Relaxed structures from a DFT study of the etch step (*O)SiF3 + HF(g) → *OH + SiF4(g) (HF breaking the last Si-O back bond; once the site has reacted with 2 HF; the site also has a dative bond to *NH2) on amorphous Si2N2O with 1.7 NH2, 3.4 OH and 3.4 NH per nm²

They can include metastable forms, forms that only their symmetry keeps from distorting, and reference structures, such as a clean host or a free molecule. Many lattices were held, and may come from another functional. Learned potentials proposed many of the starting structures, and made any amorphous part.

A slab (3 F, 25 H, 38 N, 17 O and 35 Si atoms), relaxed in r2SCAN+rVV10 with the first 43 atoms held:
118
Lattice="10.922 0 0 0.0679 10.7905 0 0 0 25" pbc="T T F"
H 0.708 9.594 6
H 10.115 7.177 6.79
N 0.896 10.101 6.853
H 7.609 5.787 6.981
H 4.85 7.588 7.139
H 3.106 3.447 7.18
H 0.412 4.178 7.151
H 6.426 8.573 7.28
H 3.903 5.499 7.486
H 7.761 3.693 7.649
O 9.733 1.228 7.785
H 4.053 0.94 7.923
N 7.094 8.241 7.956
Si 10.594 10.637 7.956
N 2.712 3.195 8.079
Si 4.576 6.609 8.206
Si 7.427 6.565 8.23
Si 10.137 7.73 8.165
N 9.49 9.339 8.226
N 7.232 0.273 8.261
Si 1.631 9.395 8.302
H 3.095 9.39 8.338
N 7.762 3.069 8.437
Si 1.142 3.917 8.402
H 6.286 0.528 8.525
Si 8.35 1.501 8.583
N 0.922 7.84 8.628
Si 3.59 1.934 8.909
Si 7.85 9.495 8.861
N 6.018 6.035 9.082
N 8.939 6.819 9.06
N 0.775 10.541 9.269
N 3.588 7.161 9.469
O 0.424 2.97 9.571
N 1.164 5.246 9.554
Si 1.85 6.815 9.665
O 4.874 2.335 9.835
O 2.588 1.441 10.069
Si 8.107 3.356 10.133
N 8.503 1.684 10.305
N 9.365 4.446 10.44
Si 9.002 6.091 10.548
Si 0.161 4.258 10.594
Si 1.474 0.421 10.614
N 7.662 9.667 10.606
Si 6.159 5.459 10.717
N 6.688 3.83 10.951
Si 3.835 7.154 11.189
Si 7.772 0.547 11.265
Si 5.557 2.576 11.304
N 7.506 6.338 11.347
O 10.335 6.627 11.269
O 2.454 9.997 11.27
N 2.102 7.228 11.351
O 4.789 5.865 11.487
N 0.491 1.021 11.928
N 6.27 1.113 11.97
Si 1.815 8.744 12.079
N 0.151 9.092 12.127
O 4.398 8.331 12.162
O 4.597 3.38 12.316
N 0.407 4.005 12.341
Si 7.961 9.213 12.3
N 8.819 10.723 12.533
Si 10.405 7.625 12.556
Si 10.484 10.608 12.715
Si 0.885 2.421 12.886
Si 7.95 6.433 12.988
N 8.81 7.917 12.975
Si 5.908 0.159 13.435
N 2.485 2.354 13.408
N 6.618 9.307 13.368
N 8.903 5.159 13.642
Si 3.791 3.428 13.71
Si 10.63 5.026 13.673
N 0.318 6.672 13.68
N 2.337 8.575 13.733
Si 3.994 8.969 13.663
N 4.277 10.682 13.68
N 6.813 6.441 14.238
O 0.027 2.13 14.273
Si 3.285 1.153 14.406
O 3.547 4.9 14.356
O 10.718 10.461 14.357
O 6.913 3.555 14.632
O 6.636 0.892 14.706
Si 1.377 7.539 14.718
Si 6.462 8.103 14.684
N 4.467 2.345 14.857
Si 7.63 4.991 14.873
N 4.814 8.291 14.981
Si 0.376 0.875 15.253
Si 6.107 2.31 15.336
N 0.161 4.564 15.289
H 0.087 9.14 15.423
N 2.056 0.641 15.488
H 0.444 3.614 15.465
H 1.312 5.561 15.698
N 2.084 6.346 15.811
H 4.367 7.879 15.788
O 0.552 8.394 15.845
H 8.301 8.617 15.841
H 10.291 4.767 15.912
Si 3.644 5.294 15.996
O 7.361 8.485 16.001
F 5.149 4.646 16.194
H 2.349 10.716 16.171
N 8.203 5.113 16.471
O 10.579 0.989 16.696
H 9.619 1.062 16.708
H 1.93 6.735 16.743
F 2.863 4.227 16.903
H 8.124 6.018 16.919
N 6.494 2.245 17
F 4.16 6.524 16.969
H 7.901 4.377 17.099
H 6.504 1.319 17.408
H 5.976 2.874 17.6

A slab (3 F, 25 H, 38 N, 17 O and 35 Si atoms), relaxed in r2SCAN+rVV10 with the first 43 atoms held:
118
Lattice="10.922 0 0 0.0679 10.7905 0 0 0 25" pbc="T T F"
H 0.708 9.594 6
H 10.115 7.177 6.79
N 0.896 10.101 6.853
H 7.609 5.787 6.981
H 4.85 7.588 7.139
H 3.106 3.447 7.18
H 0.412 4.178 7.151
H 6.426 8.573 7.28
H 3.903 5.499 7.486
H 7.761 3.693 7.649
O 9.733 1.228 7.785
H 4.053 0.94 7.923
N 7.094 8.241 7.956
Si 10.594 10.637 7.956
N 2.712 3.195 8.079
Si 4.576 6.609 8.206
Si 7.427 6.565 8.23
Si 10.137 7.73 8.165
N 9.49 9.339 8.226
N 7.232 0.273 8.261
Si 1.631 9.395 8.302
H 3.095 9.39 8.338
N 7.762 3.069 8.437
Si 1.142 3.917 8.402
H 6.286 0.528 8.525
Si 8.35 1.501 8.583
N 0.922 7.84 8.628
Si 3.59 1.934 8.909
Si 7.85 9.495 8.861
N 6.018 6.035 9.082
N 8.939 6.819 9.06
N 0.775 10.541 9.269
N 3.588 7.161 9.469
O 0.424 2.97 9.571
N 1.164 5.246 9.554
Si 1.85 6.815 9.665
O 4.874 2.335 9.835
O 2.588 1.441 10.069
Si 8.107 3.356 10.133
N 8.503 1.684 10.305
N 9.365 4.446 10.44
Si 9.002 6.091 10.548
Si 0.161 4.258 10.594
Si 1.473 0.423 10.613
N 7.659 9.672 10.607
Si 6.158 5.458 10.717
N 6.688 3.829 10.951
Si 3.834 7.155 11.188
Si 7.774 0.549 11.268
Si 5.558 2.577 11.303
N 7.505 6.332 11.348
O 10.339 6.62 11.271
O 2.454 9.998 11.267
N 2.101 7.228 11.35
O 4.789 5.867 11.487
N 0.491 1.024 11.928
N 6.275 1.121 11.983
Si 1.808 8.746 12.072
N 0.145 9.095 12.11
O 4.397 8.336 12.156
O 4.593 3.383 12.309
N 0.409 4.009 12.342
Si 7.961 9.215 12.301
N 8.817 10.726 12.537
Si 10.402 7.629 12.55
Si 10.484 10.608 12.714
Si 0.883 2.422 12.888
Si 7.953 6.432 12.989
N 8.807 7.915 12.957
Si 5.906 0.159 13.438
N 2.484 2.36 13.411
N 6.617 9.309 13.37
N 8.91 5.159 13.644
Si 3.792 3.434 13.704
Si 10.638 5.036 13.671
N 0.315 6.687 13.684
N 2.329 8.586 13.727
Si 3.987 8.974 13.652
N 4.276 10.686 13.676
N 6.818 6.433 14.244
O 0.031 2.126 14.277
O 3.555 4.908 14.342
O 10.726 10.451 14.348
Si 3.285 1.158 14.402
O 6.625 0.868 14.74
O 6.941 3.544 14.662
Si 1.376 7.554 14.721
Si 6.459 8.088 14.671
N 4.475 2.349 14.846
Si 7.649 4.991 14.883
N 4.808 8.287 14.963
Si 0.381 0.861 15.247
Si 6.107 2.308 15.346
N 0.184 4.568 15.28
H 0.477 3.617 15.445
N 2.062 0.634 15.483
H 10.917 9.065 15.515
H 1.328 5.566 15.683
N 2.1 6.354 15.799
H 4.364 7.891 15.78
H 10.317 4.756 15.91
O 0.582 8.387 15.884
O 7.434 8.417 15.948
Si 3.657 5.312 15.98
H 7.539 9.358 16.124
H 2.349 10.677 16.134
F 5.168 4.673 16.168
N 8.24 5.136 16.47
O 10.583 0.98 16.691
H 9.632 1.132 16.697
H 1.94 6.737 16.732
F 2.886 4.231 16.881
H 8.257 6.069 16.866
N 6.466 2.251 17.018
F 4.166 6.532 16.972
H 7.905 4.459 17.144
H 6.375 1.347 17.461
H 5.985 2.941 17.583

A slab (3 F, 25 H, 38 N, 17 O and 35 Si atoms), relaxed in r2SCAN+rVV10 with the first 43 atoms held:
118
Lattice="10.922 0 0 0.0679 10.7905 0 0 0 27.5" pbc="T T F"
H 0.708 9.594 6
H 10.115 7.177 6.79
N 0.896 10.101 6.853
H 7.609 5.787 6.981
H 4.85 7.588 7.139
H 3.106 3.447 7.18
H 0.412 4.178 7.151
H 6.426 8.573 7.28
H 3.903 5.499 7.486
H 7.761 3.693 7.649
O 9.733 1.228 7.785
H 4.053 0.94 7.923
N 7.094 8.241 7.956
Si 10.594 10.637 7.956
N 2.712 3.195 8.079
Si 4.576 6.609 8.206
Si 7.427 6.565 8.23
Si 10.137 7.73 8.165
N 9.49 9.339 8.226
N 7.232 0.273 8.261
Si 1.631 9.395 8.302
H 3.095 9.39 8.338
N 7.762 3.069 8.437
Si 1.142 3.917 8.402
H 6.286 0.528 8.525
Si 8.35 1.501 8.583
N 0.922 7.84 8.628
Si 3.59 1.934 8.909
Si 7.85 9.495 8.861
N 6.018 6.035 9.082
N 8.939 6.819 9.06
N 0.775 10.541 9.269
N 3.588 7.161 9.469
O 0.424 2.97 9.571
N 1.164 5.246 9.554
Si 1.85 6.815 9.665
O 4.874 2.335 9.835
O 2.588 1.441 10.069
Si 8.107 3.356 10.133
N 8.503 1.684 10.305
N 9.365 4.446 10.44
Si 9.002 6.091 10.548
Si 0.161 4.258 10.594
Si 1.473 0.423 10.613
N 7.658 9.672 10.607
Si 6.159 5.458 10.716
N 6.687 3.829 10.95
Si 3.834 7.155 11.187
Si 7.773 0.549 11.267
Si 5.557 2.578 11.303
N 7.505 6.333 11.349
O 10.339 6.62 11.271
O 2.454 9.998 11.267
N 2.102 7.228 11.351
O 4.789 5.867 11.487
N 0.492 1.023 11.929
N 6.275 1.121 11.982
Si 1.81 8.746 12.073
N 0.147 9.095 12.112
O 4.399 8.337 12.154
O 4.594 3.382 12.311
N 0.41 4.008 12.342
Si 7.962 9.215 12.3
N 8.818 10.726 12.535
Si 10.403 7.629 12.551
Si 10.485 10.608 12.715
Si 0.883 2.422 12.889
Si 7.954 6.432 12.989
N 8.808 7.915 12.957
Si 5.906 0.159 13.437
N 2.483 2.36 13.414
N 6.618 9.31 13.368
N 8.91 5.158 13.642
Si 3.792 3.433 13.707
Si 10.638 5.034 13.672
N 0.315 6.686 13.686
N 2.332 8.584 13.727
Si 3.989 8.974 13.652
N 4.276 10.685 13.677
N 6.82 6.434 14.245
O 0.029 2.124 14.276
O 3.558 4.906 14.348
Si 3.284 1.156 14.403
O 10.723 10.451 14.351
O 6.626 0.869 14.738
O 6.938 3.545 14.659
Si 1.378 7.553 14.721
Si 6.462 8.09 14.67
N 4.475 2.346 14.848
Si 7.65 4.989 14.881
N 4.81 8.286 14.963
Si 0.379 0.861 15.249
Si 6.108 2.308 15.345
N 0.182 4.566 15.281
H 0.47 3.614 15.445
N 2.06 0.631 15.483
H 10.92 9.065 15.51
H 1.332 5.567 15.685
N 2.102 6.354 15.801
H 4.367 7.885 15.776
H 10.316 4.758 15.911
O 0.586 8.388 15.883
O 7.441 8.423 15.943
Si 3.659 5.308 15.986
H 7.55 9.363 16.12
H 2.346 10.671 16.132
F 5.169 4.666 16.176
N 8.241 5.133 16.469
O 10.584 0.985 16.693
H 9.635 1.147 16.701
H 1.941 6.738 16.734
F 2.886 4.234 16.891
H 8.258 6.065 16.865
N 6.472 2.252 17.016
F 4.171 6.531 16.973
H 7.908 4.456 17.143
H 6.391 1.346 17.459
H 5.99 2.938 17.583

A slab (4 F, 26 H, 38 N, 17 O and 35 Si atoms), relaxed in r2SCAN+rVV10 with the first 43 atoms held:
120
Lattice="10.922 0 0 0.0679 10.7905 0 0 0 27.5" pbc="T T F"
H 0.708 9.594 6
H 10.115 7.177 6.79
N 0.896 10.101 6.853
H 7.609 5.787 6.981
H 4.85 7.588 7.139
H 3.106 3.447 7.18
H 0.412 4.178 7.151
H 6.426 8.573 7.28
H 3.903 5.499 7.486
H 7.761 3.693 7.649
O 9.733 1.228 7.785
H 4.053 0.94 7.923
N 7.094 8.241 7.956
Si 10.594 10.637 7.956
N 2.712 3.195 8.079
Si 4.576 6.609 8.206
Si 7.427 6.565 8.23
Si 10.137 7.73 8.165
N 9.49 9.339 8.226
N 7.232 0.273 8.261
Si 1.631 9.395 8.302
H 3.095 9.39 8.338
N 7.762 3.069 8.437
Si 1.142 3.917 8.402
H 6.286 0.528 8.525
Si 8.35 1.501 8.583
N 0.922 7.84 8.628
Si 3.59 1.934 8.909
Si 7.85 9.495 8.861
N 6.018 6.035 9.082
N 8.939 6.819 9.06
N 0.775 10.541 9.269
N 3.588 7.161 9.469
O 0.424 2.97 9.571
N 1.164 5.246 9.554
Si 1.85 6.815 9.665
O 4.874 2.335 9.835
O 2.588 1.441 10.069
Si 8.107 3.356 10.133
N 8.503 1.684 10.305
N 9.365 4.446 10.44
Si 9.002 6.091 10.548
Si 0.161 4.258 10.594
Si 1.448 0.449 10.608
N 7.669 9.664 10.611
Si 6.167 5.448 10.688
N 6.692 3.819 10.958
Si 7.769 0.542 11.262
Si 5.559 2.569 11.303
N 7.507 6.326 11.345
O 10.334 6.574 11.318
Si 3.789 7.105 11.275
N 2.035 7.298 11.304
O 2.433 10.065 11.292
O 4.795 5.815 11.411
N 0.424 1.04 11.914
N 6.272 1.112 11.985
O 4.402 8.425 12.051
Si 1.792 8.797 12.057
N 0.117 9.107 12.111
O 4.601 3.36 12.346
Si 7.971 9.204 12.306
N 0.427 3.988 12.364
N 8.794 10.729 12.549
Si 10.429 7.627 12.566
Si 10.456 10.611 12.714
Si 0.882 2.38 12.9
Si 7.952 6.431 12.976
N 8.822 7.9 12.968
F 3.447 6.515 13.168
Si 5.928 0.14 13.442
N 2.491 2.169 13.357
N 6.638 9.297 13.387
N 8.898 5.133 13.641
Si 10.625 5.062 13.606
Si 3.989 8.932 13.597
Si 3.747 3.251 13.695
H 3.397 5.538 13.748
N 0.351 6.666 13.705
N 2.296 8.694 13.711
N 4.322 10.629 13.712
N 6.812 6.425 14.231
Si 3.277 1.03 14.433
O 0.091 2.173 14.351
O 3.269 4.641 14.398
O 10.696 10.495 14.353
O 6.66 0.877 14.736
O 6.816 3.596 14.723
Si 1.469 7.547 14.719
Si 6.435 8.076 14.669
N 4.447 2.262 14.884
Si 7.614 4.998 14.865
N 4.781 8.249 14.953
Si 0.39 0.85 15.283
N 0.04 4.585 15.346
Si 6.081 2.274 15.359
H 4.288 7.506 15.431
N 2.056 0.561 15.531
H 0.36 3.627 15.483
H 10.939 9.03 15.455
H 0.737 5.228 15.747
N 2.339 6.529 15.83
H 10.066 4.715 15.877
O 0.597 8.361 15.852
O 7.414 8.361 15.958
F 4.862 5.044 16.176
Si 3.247 5.103 16.231
H 7.486 9.288 16.205
H 2.311 10.574 16.157
N 8.275 5.117 16.442
F 2.443 3.724 16.462
H 9.617 1.038 16.716
O 10.578 0.987 16.719
H 2.18 6.989 16.726
H 8.321 6.055 16.829
N 6.44 2.278 17.034
H 7.924 4.462 17.131
H 6.279 1.409 17.527
H 5.989 3.02 17.561
F 3.259 5.466 17.83

A slab (4 F, 26 H, 38 N, 17 O and 35 Si atoms), relaxed in r2SCAN+rVV10 with the first 43 atoms held:
120
Lattice="10.922 0 0 0.0679 10.7905 0 0 0 27.5" pbc="T T F"
H 0.708 9.594 6
H 10.115 7.177 6.79
N 0.896 10.101 6.853
H 7.609 5.787 6.981
H 4.85 7.588 7.139
H 3.106 3.447 7.18
H 0.412 4.178 7.151
H 6.426 8.573 7.28
H 3.903 5.499 7.486
H 7.761 3.693 7.649
O 9.733 1.228 7.785
H 4.053 0.94 7.923
N 7.094 8.241 7.956
Si 10.594 10.637 7.956
N 2.712 3.195 8.079
Si 4.576 6.609 8.206
Si 7.427 6.565 8.23
Si 10.137 7.73 8.165
N 9.49 9.339 8.226
N 7.232 0.273 8.261
Si 1.631 9.395 8.302
H 3.095 9.39 8.338
N 7.762 3.069 8.437
Si 1.142 3.917 8.402
H 6.286 0.528 8.525
Si 8.35 1.501 8.583
N 0.922 7.84 8.628
Si 3.59 1.934 8.909
Si 7.85 9.495 8.861
N 6.018 6.035 9.082
N 8.939 6.819 9.06
N 0.775 10.541 9.269
N 3.588 7.161 9.469
O 0.424 2.97 9.571
N 1.164 5.246 9.554
Si 1.85 6.815 9.665
O 4.874 2.335 9.835
O 2.588 1.441 10.069
Si 8.107 3.356 10.133
N 8.503 1.684 10.305
N 9.365 4.446 10.44
Si 9.002 6.091 10.548
Si 0.161 4.258 10.594
Si 1.463 0.429 10.619
N 7.655 9.664 10.611
Si 6.157 5.462 10.717
N 6.693 3.832 10.95
Si 3.831 7.172 11.196
Si 7.77 0.542 11.258
Si 5.576 2.562 11.28
O 10.323 6.604 11.321
N 2.097 7.245 11.348
O 2.43 10.019 11.313
N 7.506 6.332 11.352
O 4.799 5.889 11.494
N 0.427 1.032 11.9
N 6.277 1.116 11.967
Si 1.807 8.745 12.114
N 0.141 9.092 12.147
O 4.58 3.34 12.245
O 4.392 8.358 12.169
N 0.374 4.009 12.347
Si 7.951 9.227 12.321
N 8.802 10.733 12.537
Si 10.409 7.628 12.601
Si 10.463 10.61 12.707
Si 0.825 2.41 12.868
Si 7.94 6.452 12.992
N 8.802 7.925 12.975
N 2.435 2.284 13.304
Si 5.895 0.207 13.449
N 6.621 9.364 13.411
Si 3.665 3.43 13.553
Si 10.616 5.072 13.629
N 8.883 5.165 13.678
N 0.334 6.674 13.728
Si 3.976 8.999 13.68
N 4.272 10.719 13.713
O 3.164 4.947 13.793
N 2.334 8.562 13.758
N 6.804 6.493 14.247
O 0.017 2.193 14.301
H 3.783 5.497 14.3
O 10.688 10.522 14.344
Si 3.244 1.191 14.396
O 6.559 1.009 14.725
Si 6.445 8.141 14.702
N 4.355 2.483 14.819
O 6.743 3.722 14.771
Si 1.417 7.524 14.84
Si 7.608 5.076 14.921
N 4.797 8.337 15.01
Si 0.355 0.903 15.262
N 0.099 4.597 15.341
H 10.858 9.103 15.339
Si 5.971 2.405 15.369
N 2.031 0.675 15.487
H 0.387 3.634 15.487
H 4.304 7.655 15.572
H 0.859 5.22 15.708
O 0.461 8.439 15.814
H 10.165 4.761 15.912
F 4.524 5.707 15.913
O 7.445 8.415 15.971
N 2.161 6.57 16.058
H 2.33 10.749 16.168
H 7.487 9.325 16.278
N 8.262 5.191 16.492
O 10.559 1.049 16.702
H 9.598 1.086 16.723
F 2.367 4.108 16.68
H 8.366 6.128 16.868
H 1.756 7.055 16.861
N 6.271 2.35 17.043
Si 3.304 5.391 16.974
H 7.865 4.569 17.188
H 6.215 1.445 17.49
H 5.721 3.018 17.581
F 4.391 4.447 17.811
F 3.006 6.242 18.31

A slab (4 F, 26 H, 38 N, 17 O and 35 Si atoms), relaxed in r2SCAN+rVV10 with the first 43 atoms held:
120
Lattice="10.922 0 0 0.0679 10.7905 0 0 0 27.5" pbc="T T F"
H 0.708 9.594 6
H 10.115 7.177 6.79
N 0.896 10.101 6.853
H 7.609 5.787 6.981
H 4.85 7.588 7.139
H 3.106 3.447 7.18
H 0.412 4.178 7.151
H 6.426 8.573 7.28
H 3.903 5.499 7.486
H 7.761 3.693 7.649
O 9.733 1.228 7.785
H 4.053 0.94 7.923
N 7.094 8.241 7.956
Si 10.594 10.637 7.956
N 2.712 3.195 8.079
Si 4.576 6.609 8.206
Si 7.427 6.565 8.23
Si 10.137 7.73 8.165
N 9.49 9.339 8.226
N 7.232 0.273 8.261
Si 1.631 9.395 8.302
H 3.095 9.39 8.338
N 7.762 3.069 8.437
Si 1.142 3.917 8.402
H 6.286 0.528 8.525
Si 8.35 1.501 8.583
N 0.922 7.84 8.628
Si 3.59 1.934 8.909
Si 7.85 9.495 8.861
N 6.018 6.035 9.082
N 8.939 6.819 9.06
N 0.775 10.541 9.269
N 3.588 7.161 9.469
O 0.424 2.97 9.571
N 1.164 5.246 9.554
Si 1.85 6.815 9.665
O 4.874 2.335 9.835
O 2.588 1.441 10.069
Si 8.107 3.356 10.133
N 8.503 1.684 10.305
N 9.365 4.446 10.44
Si 9.002 6.091 10.548
Si 0.161 4.258 10.594
Si 1.463 0.429 10.618
N 7.655 9.664 10.612
Si 6.157 5.462 10.717
N 6.693 3.832 10.951
Si 3.831 7.173 11.196
Si 7.769 0.542 11.258
Si 5.576 2.562 11.28
O 10.323 6.602 11.321
N 2.097 7.246 11.347
O 2.43 10.02 11.311
N 7.507 6.332 11.352
O 4.799 5.89 11.494
N 0.425 1.032 11.897
N 6.277 1.116 11.968
Si 1.806 8.746 12.111
N 0.14 9.091 12.141
O 4.579 3.341 12.245
O 4.391 8.36 12.167
N 0.373 4.008 12.347
Si 7.951 9.228 12.323
N 8.802 10.734 12.537
Si 10.409 7.628 12.6
Si 10.463 10.608 12.704
Si 0.823 2.408 12.868
Si 7.941 6.452 12.992
N 8.803 7.926 12.975
N 2.433 2.281 13.301
Si 5.895 0.207 13.449
N 6.621 9.364 13.413
Si 3.66 3.43 13.55
Si 10.617 5.073 13.628
N 8.884 5.165 13.678
N 0.336 6.675 13.727
Si 3.973 9.002 13.678
N 4.272 10.721 13.711
O 3.151 4.944 13.79
N 2.331 8.566 13.756
N 6.806 6.494 14.246
O 0.016 2.189 14.301
H 3.769 5.496 14.296
O 10.693 10.516 14.339
Si 3.242 1.191 14.395
O 6.553 1.012 14.727
Si 6.441 8.139 14.703
N 4.35 2.487 14.819
O 6.742 3.723 14.773
Si 1.418 7.527 14.839
Si 7.608 5.077 14.921
N 4.793 8.339 15.007
Si 0.354 0.898 15.261
N 0.101 4.594 15.339
H 10.846 9.092 15.34
Si 5.966 2.408 15.37
N 2.031 0.677 15.489
H 0.375 3.625 15.48
H 4.295 7.663 15.572
H 0.869 5.205 15.707
O 0.456 8.435 15.815
H 10.17 4.767 15.911
F 4.529 5.697 15.889
O 7.431 8.405 15.982
N 2.173 6.583 16.056
H 2.332 10.755 16.174
H 7.419 9.296 16.343
N 8.262 5.196 16.491
H 9.595 1.049 16.723
O 10.557 1.037 16.7
F 2.357 4.145 16.738
H 8.363 6.135 16.864
H 1.765 7.068 16.858
N 6.262 2.351 17.044
Si 3.325 5.419 16.977
H 7.867 4.576 17.191
H 6.197 1.448 17.493
H 5.718 3.026 17.58
F 4.409 4.469 17.812
F 3.096 6.323 18.291

A slab (4 F, 26 H, 38 N, 17 O and 35 Si atoms), relaxed in r2SCAN+rVV10 with the first 43 atoms held:
120
Lattice="10.922 0 0 0.0679 10.7905 0 0 0 27.5" pbc="T T F"
H 0.708 9.594 6
H 10.115 7.177 6.79
N 0.896 10.101 6.853
H 7.609 5.787 6.981
H 4.85 7.588 7.139
H 3.106 3.447 7.18
H 0.412 4.178 7.151
H 6.426 8.573 7.28
H 3.903 5.499 7.486
H 7.761 3.693 7.649
O 9.733 1.228 7.785
H 4.053 0.94 7.923
N 7.094 8.241 7.956
Si 10.594 10.637 7.956
N 2.712 3.195 8.079
Si 4.576 6.609 8.206
Si 7.427 6.565 8.23
Si 10.137 7.73 8.165
N 9.49 9.339 8.226
N 7.232 0.273 8.261
Si 1.631 9.395 8.302
H 3.095 9.39 8.338
N 7.762 3.069 8.437
Si 1.142 3.917 8.402
H 6.286 0.528 8.525
Si 8.35 1.501 8.583
N 0.922 7.84 8.628
Si 3.59 1.934 8.909
Si 7.85 9.495 8.861
N 6.018 6.035 9.082
N 8.939 6.819 9.06
N 0.775 10.541 9.269
N 3.588 7.161 9.469
O 0.424 2.97 9.571
N 1.164 5.246 9.554
Si 1.85 6.815 9.665
O 4.874 2.335 9.835
O 2.588 1.441 10.069
Si 8.107 3.356 10.133
N 8.503 1.684 10.305
N 9.365 4.446 10.44
Si 9.002 6.091 10.548
Si 0.161 4.258 10.594
Si 1.466 0.43 10.614
N 7.666 9.662 10.61
Si 6.157 5.455 10.714
N 6.69 3.825 10.951
Si 3.829 7.156 11.195
Si 7.782 0.537 11.257
Si 5.578 2.553 11.281
O 10.328 6.614 11.296
N 2.095 7.237 11.35
O 2.444 10.01 11.275
N 7.504 6.325 11.355
O 4.791 5.869 11.478
N 0.47 1.031 11.922
N 6.278 1.097 11.951
Si 1.797 8.754 12.074
N 0.131 9.094 12.11
O 4.385 8.354 12.156
O 4.609 3.288 12.3
Si 7.96 9.223 12.314
N 0.385 4.014 12.353
N 8.814 10.732 12.539
Si 10.397 7.63 12.574
Si 10.48 10.609 12.712
Si 0.859 2.427 12.89
Si 7.938 6.436 12.998
N 8.795 7.918 12.969
Si 5.9 0.194 13.425
N 2.463 2.331 13.396
N 6.618 9.356 13.394
Si 3.739 3.449 13.636
Si 10.634 5.045 13.71
N 8.881 5.166 13.694
N 0.302 6.701 13.726
N 2.306 8.622 13.726
Si 3.965 8.988 13.661
N 4.287 10.704 13.745
O 3.51 5.008 13.851
O 0.013 2.14 14.285
N 6.807 6.491 14.264
Si 3.261 1.186 14.434
O 10.714 10.463 14.351
O 6.598 0.991 14.688
H 3.182 5.469 14.668
Si 6.43 8.136 14.677
Si 1.383 7.574 14.759
N 4.398 2.455 14.908
O 6.812 3.717 14.917
Si 7.648 5.108 14.966
N 4.756 8.24 14.977
Si 0.362 0.873 15.251
N 0.199 4.576 15.302
H 4.326 7.369 15.275
Si 6.041 2.36 15.39
N 2.041 0.64 15.508
H 0.159 3.597 15.536
H 10.892 9.068 15.528
N 2.326 6.465 15.712
H 1.689 5.663 15.872
O 0.578 8.417 15.912
H 10.509 5.071 15.954
O 7.386 8.504 15.964
H 7.583 9.442 16.055
H 2.308 10.609 16.072
N 8.186 5.394 16.547
H 2.572 6.873 16.609
O 10.542 1.005 16.687
H 9.585 1.116 16.67
H 8.261 6.348 16.875
N 6.417 2.147 17.047
F 2.42 3.513 17.097
F 4.676 4.793 17.055
H 8.045 4.729 17.29
H 6.146 1.276 17.484
H 6.26 2.905 17.694
Si 3.505 4.244 17.935
F 2.847 5.453 18.68
F 4.106 3.268 19

A slab (4 F, 26 H, 38 N, 17 O and 35 Si atoms), relaxed in r2SCAN+rVV10 with the first 43 atoms held:
120
Lattice="10.922 0 0 0.0679 10.7905 0 0 0 27.5" pbc="T T F"
H 0.708 9.594 6
H 10.115 7.177 6.79
N 0.896 10.101 6.853
H 7.609 5.787 6.981
H 4.85 7.588 7.139
H 3.106 3.447 7.18
H 0.412 4.178 7.151
H 6.426 8.573 7.28
H 3.903 5.499 7.486
H 7.761 3.693 7.649
O 9.733 1.228 7.785
H 4.053 0.94 7.923
N 7.094 8.241 7.956
Si 10.594 10.637 7.956
N 2.712 3.195 8.079
Si 4.576 6.609 8.206
Si 7.427 6.565 8.23
Si 10.137 7.73 8.165
N 9.49 9.339 8.226
N 7.232 0.273 8.261
Si 1.631 9.395 8.302
H 3.095 9.39 8.338
N 7.762 3.069 8.437
Si 1.142 3.917 8.402
H 6.286 0.528 8.525
Si 8.35 1.501 8.583
N 0.922 7.84 8.628
Si 3.59 1.934 8.909
Si 7.85 9.495 8.861
N 6.018 6.035 9.082
N 8.939 6.819 9.06
N 0.775 10.541 9.269
N 3.588 7.161 9.469
O 0.424 2.97 9.571
N 1.164 5.246 9.554
Si 1.85 6.815 9.665
O 4.874 2.335 9.835
O 2.588 1.441 10.069
Si 8.107 3.356 10.133
N 8.503 1.684 10.305
N 9.365 4.446 10.44
Si 9.002 6.091 10.548
Si 0.161 4.258 10.594
Si 1.465 0.431 10.614
N 7.664 9.663 10.611
Si 6.157 5.455 10.715
N 6.69 3.825 10.951
Si 3.829 7.157 11.196
Si 7.782 0.538 11.258
Si 5.577 2.553 11.282
O 10.328 6.613 11.297
N 2.095 7.237 11.349
O 2.444 10.01 11.274
N 7.504 6.325 11.356
O 4.793 5.872 11.479
N 0.468 1.03 11.92
N 6.279 1.1 11.955
Si 1.796 8.754 12.073
N 0.13 9.094 12.106
O 4.385 8.355 12.157
O 4.604 3.291 12.296
Si 7.959 9.224 12.316
N 0.384 4.014 12.353
N 8.814 10.732 12.54
Si 10.396 7.63 12.573
Si 10.48 10.608 12.71
Si 0.855 2.426 12.888
Si 7.939 6.436 12.998
N 8.794 7.919 12.968
Si 5.9 0.196 13.43
N 2.459 2.33 13.39
N 6.618 9.359 13.399
Si 3.733 3.451 13.63
Si 10.636 5.045 13.71
N 8.882 5.167 13.695
N 0.303 6.702 13.726
N 2.304 8.624 13.725
Si 3.963 8.992 13.66
N 4.285 10.708 13.744
O 3.497 5.011 13.842
O 10.931 2.138 14.283
N 6.808 6.492 14.265
O 10.718 10.459 14.347
Si 3.258 1.19 14.432
O 6.589 0.993 14.698
H 3.185 5.473 14.663
Si 6.429 8.136 14.679
Si 1.382 7.577 14.758
N 4.393 2.461 14.903
O 6.817 3.717 14.915
Si 7.65 5.109 14.967
N 4.756 8.247 14.977
Si 0.36 0.87 15.249
N 0.206 4.574 15.3
H 4.322 7.38 15.284
Si 6.034 2.369 15.391
N 2.039 0.648 15.508
H 0.164 3.595 15.532
H 10.889 9.066 15.535
N 2.33 6.472 15.712
H 1.699 5.666 15.871
O 0.578 8.415 15.914
H 10.524 5.071 15.956
O 7.384 8.489 15.971
H 7.508 9.429 16.132
H 2.315 10.641 16.102
N 8.182 5.397 16.549
H 2.56 6.886 16.61
O 10.54 0.999 16.685
H 9.58 1.08 16.668
H 8.246 6.349 16.883
F 4.73 4.885 17.037
N 6.394 2.177 17.055
F 2.494 3.583 17.173
H 8.078 4.72 17.287
H 6.065 1.344 17.524
H 6.29 2.969 17.672
Si 3.578 4.371 17.962
F 2.911 5.606 18.655
F 4.204 3.456 19.067
